Relaxed structures: PdAl2 with In on 6 of 14 Al sites

The cell and atoms relaxed within their starting symmetry. The learned potential PET-MAD chose the sites of any additives.

The crystal (Al8In6Pd7), relaxed in r2SCAN:
{"group": "R-3", "cell": {"a": 11.479, "c": 10.552}, "sites": [["Al", "6c", 0, 0, 0.2458], ["Al", "18f", 0.0461, 0.2349, 0.9149], ["In", "18f", 0.0457, 0.2417, 0.4149], ["Pd", "3b", 0, 0, 0.5], ["Pd", "18f", 0.0376, 0.2236, 0.1576]]}
